Relaxed surfaces of HfGeSe3 (Pnma)

Miller indices refer to the conventional cell with roughly a = 10.0 Å, b = 3.8 Å, c = 15.0 Å. A slab's termination, or an adsorbate's site, needn't be the most stable one. Unless it was free, the lattice is the bulk crystal's, which may come from another functional.

A (001) slab (4 Ge, 4 Hf and 12 Se atoms), relaxed in r2SCAN+rVV10:
20
Lattice="3.7444 0 0 0 9.7142 0 0 0 28.2938" pbc="T T F"
Se 0.936 7.65 7.518
Ge 2.808 9.082 8.53
Se 2.808 4.646 8.912
Hf 0.936 6.328 9.792
Se 0.936 1.633 10.437
Se 2.808 7.96 10.793
Hf 2.808 3.346 11.257
Se 0.936 5.011 12.144
Ge 0.936 0.69 12.853
Se 2.808 2.224 13.666
Se 2.808 7.081 14.628
Ge 0.936 5.548 15.441
Se 0.936 0.154 16.15
Hf 2.808 8.203 17.037
Se 2.808 3.102 17.501
Se 0.936 6.491 17.856
Hf 0.936 1.471 18.502
Se 2.808 9.504 19.382
Ge 2.808 4.225 19.764
Se 0.936 2.793 20.776

A (001) slab with CO added as an adsorbate (1 C, 8 Ge, 8 Hf, 1 O and 24 Se atoms), relaxed in r2SCAN+rVV10 with the first 20 atoms held:
42
Lattice="7.4887 0 0 0 9.7142 0 0 0 28.2938" pbc="T T F"
Se 0.936 7.65 6.268
Se 4.68 7.65 6.268
Ge 2.808 9.082 7.28
Ge 6.553 9.082 7.28
Se 2.808 4.646 7.662
Se 6.553 4.646 7.662
Hf 0.936 6.328 8.542
Hf 4.68 6.328 8.542
Se 0.936 1.633 9.187
Se 4.68 1.633 9.187
Se 2.808 7.96 9.543
Se 6.553 7.96 9.543
Hf 2.808 3.346 10.007
Hf 6.553 3.346 10.007
Se 0.936 5.011 10.894
Se 4.68 5.011 10.894
Ge 0.936 0.69 11.603
Ge 4.68 0.69 11.603
Se 2.808 2.224 12.416
Se 6.553 2.224 12.416
Se 2.804 7.081 13.382
Se 6.548 7.08 13.384
Ge 0.932 5.549 14.2
Ge 4.675 5.547 14.196
Se 0.932 0.151 14.894
Se 4.677 0.153 14.896
Hf 2.805 8.207 15.787
Hf 6.549 8.208 15.79
Se 2.804 3.097 16.215
Se 6.547 3.107 16.223
Se 0.933 6.498 16.615
Se 4.676 6.495 16.612
Hf 0.93 1.487 17.237
Hf 4.677 1.483 17.243
Se 2.803 9.521 18.129
Se 6.549 9.52 18.13
Ge 2.797 4.246 18.464
Ge 6.553 4.249 18.477
Se 0.934 2.824 19.501
Se 4.673 2.835 19.501
O 4.894 6.977 20.329
C 3.782 6.806 20.4
